Relaxed structures from a DFT study of the aqueous equilibrium [PtCl3(OH)(H2O)2] ⇌ [PtCl3(OH)2(H2O)]⁻ + H⁺

They can include metastable forms and fragments. Learned potentials proposed many of the starting structures.

A dissolved species (3 Cl, 5 H, 3 O and 1 Pt atoms, singlet), relaxed in B3LYP-D4 in a continuum of water:
12
pbc="F F F"
Pt 0.343 0.202 0.132
Cl -0.377 1.411 -1.753
Cl 1.002 -1.085 1.989
Cl 1.22 2.102 1.078
O -0.463 -1.56 -0.709
O -1.532 0.513 1.066
O 2.037 -0.236 -0.758
H 2.098 0.347 -1.534
H -1.182 -1.364 -1.34
H -1.533 0.245 2.005
H -1.843 1.438 1.053
H 0.229 -2.014 -1.23

A dissolved species (3 Cl, 5 H, 3 O and 1 Pt atoms, singlet), relaxed in B3LYP-D4 in a continuum of water:
12
pbc="F F F"
Pt 0.086 -0.072 -0.378
Cl 0.5 -1.567 -2.071
Cl -2.216 -0.129 -0.838
Cl 2.372 0.026 0.184
O -0.324 1.295 1.179
O -0.139 -1.63 1.038
O 0.314 1.47 -1.571
H 0.683 -2.132 1.197
H -0.416 2.193 0.803
H -0.466 1.488 -2.151
H 0.422 1.35 1.808
H -0.815 -2.292 0.8

A dissolved species (3 Cl, 5 H, 3 O and 1 Pt atoms, singlet), relaxed in B3LYP-D4 in a continuum of water:
12
pbc="F F F"
Pt 0.203 -0.192 -0.444
Cl 0.525 -1.817 -2.035
Cl -2.129 -0.298 -0.73
Cl 2.52 -0.036 -0.06
O -0.068 1.303 1.024
O 0.108 -1.698 1.048
O 0.344 1.247 -1.772
H -0.785 -1.788 1.431
H -0.989 1.327 1.347
H -0.517 1.289 -2.223
H 0.087 2.176 0.612
H 0.701 -1.512 1.801

A dissolved species (3 Cl, 5 H, 3 O and 1 Pt atoms, singlet), relaxed in B3LYP-D4 in a continuum of water:
12
pbc="F F F"
Pt 0.106 0.482 0.242
Cl 1.689 1.749 1.316
Cl 0.699 1.388 -1.849
Cl -0.561 -0.502 2.268
O -1.37 -0.666 -0.749
O -1.248 1.889 0.453
O 1.535 -1.062 -0.031
H -1.123 -0.848 -1.677
H -1.501 -1.54 -0.332
H -1.508 1.88 1.39
H 2.172 -0.865 -0.743
H 1.112 -1.904 -0.286

A dissolved species with 12 outer waters (3 Cl, 29 H, 15 O and 1 Pt atoms, singlet), relaxed in B3LYP-D4 in a continuum of water:
48
pbc="F F F"
Pt 1.411 1.227 -0.623
Cl 0.147 2.326 -2.273
Cl 2.695 0.095 0.999
Cl 2.088 3.271 0.259
O 0.785 -0.605 -1.336
O -0.265 1.172 0.591
O 2.987 1.214 -1.828
H 2.678 1.532 -2.693
H 0.162 -0.586 -2.144
H -0.141 0.633 1.424
H -0.635 2.083 0.897
H 1.548 -1.266 -1.569
O -2.874 0.344 -0.164
H -1.925 0.532 -0.013
H -2.97 -0.627 0.006
O -0.785 -0.783 -3.381
H -1.644 -0.302 -3.234
H -1.028 -1.718 -3.465
O 4.753 -0.799 -1.971
H 4.134 -0.025 -1.885
H 5.308 -0.77 -1.177
O -3.733 2.065 1.816
H -3.865 1.577 2.643
H -3.518 1.375 1.141
O -2.956 -2.365 0.216
H -1.993 -2.438 0.432
H -3.417 -2.659 1.016
O -0.105 -0.36 2.763
H -0.806 -0.228 3.422
H 0.731 -0.338 3.257
O -3.108 0.519 -2.878
H -3.026 1.451 -3.133
H -3.073 0.519 -1.887
O 2.014 -3.84 0.429
H 2.626 -3.653 1.158
H 1.2 -3.322 0.639
O 2.538 -2.377 -1.852
H 2.484 -2.937 -1.039
H 3.425 -1.937 -1.839
O -0.255 -2.27 0.708
H -0.216 -1.71 1.513
H 0.019 -1.661 -0.012
O -1.308 3.311 1.513
H -0.765 3.343 2.331
H -2.191 2.944 1.766
O 0.802 2.996 3.344
H 1.364 2.993 2.546
H 0.704 2.056 3.565

A dissolved species (3 Cl, 4 H, 3 O and 1 Pt atoms, charge -1, singlet), relaxed in B3LYP-D4 in a continuum of water:
11
pbc="F F F"
Pt -0.318 -0.321 -0.033
Cl 0.167 -1.509 -2.012
Cl -2.649 -0.414 -0.49
Cl -0.677 0.95 1.924
O -0.416 -2.002 0.989
O 1.659 -0.242 0.321
O -0.197 1.486 -1.146
H 0.508 -2.17 1.24
H 1.75 0.274 1.14
H -0.567 2.237 -0.645
H 0.741 1.711 -1.289

A dissolved species (3 Cl, 4 H, 3 O and 1 Pt atoms, charge -1, singlet), relaxed in B3LYP-D4 in a continuum of water:
11
pbc="F F F"
Pt -0.089 -0.306 0.323
Cl 0.972 0.484 2.277
Cl -1.088 -0.982 -1.707
Cl -1.979 -1.012 1.579
O 0.754 -2.072 0.542
O -0.971 1.614 0.093
O 1.513 0.317 -0.719
H 1.31 0.112 -1.647
H -0.315 2.216 -0.306
H 1.613 -1.972 0.098
H -1.72 1.599 -0.533

A dissolved species (3 Cl, 4 H, 3 O and 1 Pt atoms, charge -1, singlet), relaxed in B3LYP-D4 in a continuum of water:
11
pbc="F F F"
Pt 0.248 -0.513 0.077
Cl -0.538 -2.646 0.431
Cl 2.205 -1.313 -1.009
Cl 1.318 -0.478 2.197
O -1.41 0.293 0.872
O 0.883 1.471 -0.268
O -0.666 -0.396 -1.707
H 0.326 2.058 0.279
H -1.593 -0.206 -1.489
H -1.421 0.04 1.809
H 0.648 1.69 -1.191

A dissolved species (3 Cl, 4 H, 3 O and 1 Pt atoms, charge -1, singlet), relaxed in B3LYP-D4 in a continuum of water:
11
pbc="F F F"
Pt 0.397 -0.241 0.345
Cl 0.893 1.319 2.066
Cl 0.004 -1.994 1.9
Cl 2.617 -0.807 0.126
O -1.645 0.282 0.454
O 0.562 1.204 -1.039
O -0.139 -1.474 -1.147
H -2.125 -0.354 -0.114
H -1.755 1.146 0.012
H 1.121 1.896 -0.649
H 0.071 -0.978 -1.955

A dissolved species (3 Cl, 2 H, 2 O and 1 Pt atoms, charge -1, singlet), relaxed in B3LYP-D4 in a continuum of water:
8
pbc="F F F"
Pt 0.183 0.207 0.091
Cl 1.912 -0.154 1.65
Cl 1.55 1.482 -1.342
Cl 0.606 -1.71 -1.011
O -1.41 0.704 -0.987
O -1.124 -0.59 1.357
H -1.095 1.102 -1.816
H -0.623 -1.04 2.058

A dissolved species (3 Cl, 2 H, 2 O and 1 Pt atoms, charge -1, singlet), relaxed in B3LYP-D4 in a continuum of water:
8
pbc="F F F"
Pt -0.589 -0.098 0.093
Cl -0.763 -2.372 -0.44
Cl -0.488 2.1 0.896
Cl -2.551 0.367 -1.126
O 0.646 0.259 -1.359
O 0.969 -0.56 1.254
H 1.264 0.276 1.653
H 1.513 0.029 -0.971

A dissolved species (3 Cl, 2 H, 2 O and 1 Pt atoms, charge -1, singlet), relaxed in B3LYP-D4 in a continuum of water:
8
pbc="F F F"
Pt 0.102 0.37 -0.354
Cl 2.252 -0.514 -0.634
Cl -0.352 0.07 -2.652
Cl -1.955 1.436 -0.017
O 0.614 0.837 1.515
O -0.614 -1.371 0.125
H -0.195 1.149 1.954
H 0.148 -1.977 0.063

A dissolved species (3 Cl, 4 H, 3 O and 1 Pt atoms, charge -1, singlet), relaxed in B3LYP-D4 in a continuum of water:
11
pbc="F F F"
Pt 0.208 0.168 -0.246
Cl 1.515 2.152 -0.146
Cl -1.492 1.246 -1.474
Cl 1.843 -1.002 0.981
O -0.782 0.744 1.539
O 1.053 -0.384 -1.941
O -0.909 -1.506 -0.238
H 1.816 -0.925 -1.68
H -1.633 -1.332 -0.862
H -0.178 0.781 2.304
H -1.442 0.059 1.762

A dissolved species (3 Cl, 4 H, 3 O and 1 Pt atoms, charge -1, singlet), relaxed in B3LYP-D4 in a continuum of water:
11
pbc="F F F"
Pt 0.038 0.385 -0.277
Cl 2.194 0.582 -1.246
Cl 0.536 1.882 1.497
Cl -0.788 2.077 -1.598
O -1.767 0.024 0.528
O 0.717 -1.229 0.911
O -0.46 -0.991 -1.653
H -1.898 0.699 1.213
H -0.073 -1.592 1.358
H 0.198 -0.912 -2.362
H 1.304 -0.925 1.629

A dissolved species (3 Cl, 4 H, 3 O and 1 Pt atoms, charge -1, singlet), relaxed in B3LYP-D4 in a continuum of water:
11
pbc="F F F"
Pt -0.21 -0.449 -0.239
Cl 0.945 -2.029 -1.586
Cl -0.996 0.743 -2.14
Cl -2.104 -1.75 -0.165
O -1.024 0.912 0.991
O 0.521 -1.339 1.406
O 1.518 0.77 -0.199
H 1.706 1.17 -1.07
H 0.019 -0.941 2.136
H -1.69 1.392 0.473
H 1.316 1.521 0.393

A dissolved species with 12 outer waters (3 Cl, 28 H, 15 O and 1 Pt atoms, charge -1, singlet), relaxed in B3LYP-D4 in a continuum of water:
47
pbc="F F F"
Pt 0.465 1.126 -1.184
Cl 0.889 0.056 -3.24
Cl -1.86 1.221 -1.645
Cl 0.186 2.224 0.884
O 0.202 -0.646 -0.315
O 2.445 1.029 -0.808
O 0.69 2.964 -2.124
H 1.08 -1.091 -0.297
H 2.587 1.533 0.01
H -0.037 3.601 -1.86
H 1.573 3.427 -1.957
O 3.387 -1.927 2.414
H 2.723 -1.398 2.924
H 4.248 -1.56 2.664
O -0.725 -0.863 2.198
H -0.353 -0.753 1.28
H -1.043 -1.795 2.244
O -6.002 -2.931 -0.724
H -6.366 -3.604 -0.13
H -5.113 -2.718 -0.346
O 2.85 -1.625 -0.292
H 3.069 -1.719 0.665
H 2.907 -0.658 -0.473
O -3.521 -2.316 0.288
H -2.818 -2.363 -0.409
H -3.475 -1.385 0.615
O 4.269 1.9 -2.558
H 3.577 1.492 -1.968
H 4.033 1.62 -3.455
O -1.409 4.478 -1.509
H -2.026 3.737 -1.37
H -1.341 4.905 -0.64
O -3.085 0.261 1.255
H -2.755 0.682 0.438
H -2.263 -0.051 1.703
O -1.852 -3.412 2.19
H -2.55 -3.11 1.557
H -2.324 -3.621 3.009
O 1.477 -0.477 3.726
H 0.639 -0.625 3.213
H 1.295 -0.822 4.613
O -1.467 -2.396 -1.51
H -0.831 -1.732 -1.126
H -1.004 -3.245 -1.454
O 2.991 4.19 -1.837
H 3.056 4.919 -2.473
H 3.582 3.476 -2.188

A dissolved species with 12 outer waters (3 Cl, 28 H, 15 O and 1 Pt atoms, charge -1, singlet), relaxed in B3LYP-D4 in a continuum of water:
47
pbc="F F F"
Pt 0 -0.274 -1.237
Cl 0.255 -1.034 -3.444
Cl -2.359 -0.263 -1.488
Cl -0.166 0.467 1.005
O -0.063 -2.137 -0.563
O 2.012 -0.281 -1.037
O 0.068 1.682 -1.979
H 0.516 -2.698 -1.133
H 2.184 -0.534 -0.115
H -0.472 2.363 -1.465
H 1.012 2.016 -1.913
O -1.648 -2.901 3.025
H -0.74 -2.893 2.63
H -1.917 -3.832 3.016
O -3.329 -1.319 1.536
H -2.7 -1.908 2.022
H -2.906 -1.133 0.679
O -1.642 5.862 -2.18
H -1.469 5.081 -1.603
H -2.026 6.524 -1.586
O 1.245 3.371 0.851
H 1.572 3.779 1.667
H 0.956 2.472 1.107
O -3.489 1.147 2.698
H -3.403 0.226 2.338
H -2.679 1.292 3.209
O 0.815 -2.78 1.822
H 0.505 -2.444 0.924
H 1.32 -2.051 2.211
O 1.676 -3.989 -1.768
H 2.394 -3.375 -2.046
H 1.971 -4.342 -0.898
O 2.587 2.341 -1.45
H 2.6 1.379 -1.214
H 2.343 2.793 -0.616
O -3.343 2.364 0.228
H -3.38 2.009 1.15
H -3.146 1.576 -0.313
O 2.334 -4.85 0.823
H 3.269 -4.712 1.036
H 1.857 -4.11 1.273
O -1.123 3.61 -0.655
H -1.918 3.229 -0.196
H -0.423 3.728 0.021
O 3.526 -2.02 -2.455
H 4.35 -2.081 -1.949
H 2.974 -1.352 -1.967
